Relaxed crystal structures

Hf3ZrO8 (I-42m), relaxed in HSEsol:
{"group": "I-42m", "cell": {"a": 5.027, "c": 10.253}, "sites": [["Hf", "2a", 0, 0, 0], ["Hf", "4d", 0, 0.5, 0.25], ["Zr", "2b", 0, 0, 0.5], ["O", "8i", 0.2496, 0.2496, 0.1021], ["O", "8i", 0.2508, 0.2508, 0.3516]]}
